Relaxed crystal structures

BaZn2Ga2 (I4/mmm), relaxed in r2SCAN:
{"group": "I4/mmm", "cell": {"a": 4.491, "c": 10.865}, "sites": [["Ba", "2a", 0, 0, 0], ["Zn", "4d", 0, 0.5, 0.25], ["Ga", "4e", 0, 0, 0.3762]]}

BaAg2Si2 (I4/mmm), relaxed in r2SCAN:
{"group": "I4/mmm", "cell": {"a": 4.577, "c": 10.391}, "sites": [["Ba", "2a", 0, 0, 0], ["Ag", "4d", 0, 0.5, 0.25], ["Si", "4e", 0, 0, 0.3859]]}

BaC2 (P4/mmm), relaxed in r2SCAN:
{"group": "P4/mmm", "cell": {"a": 3.674, "c": 4.498}, "sites": [["Ba", "1a", 0, 0, 0], ["C", "2h", 0.5, 0.5, 0.3611]]}
